Relaxed crystal structures

Fe6Ge2P (P-62m), relaxed in PBE:
{"group": "P-62m", "cell": {"a": 6.372, "c": 3.088}, "sites": [["Fe", "3f", 0.386, 0, 0], ["Fe", "3g", 0.7472, 0, 0.5], ["P", "1a", 0, 0, 0], ["Ge", "2d", "1/3", "2/3", 0.5]]}
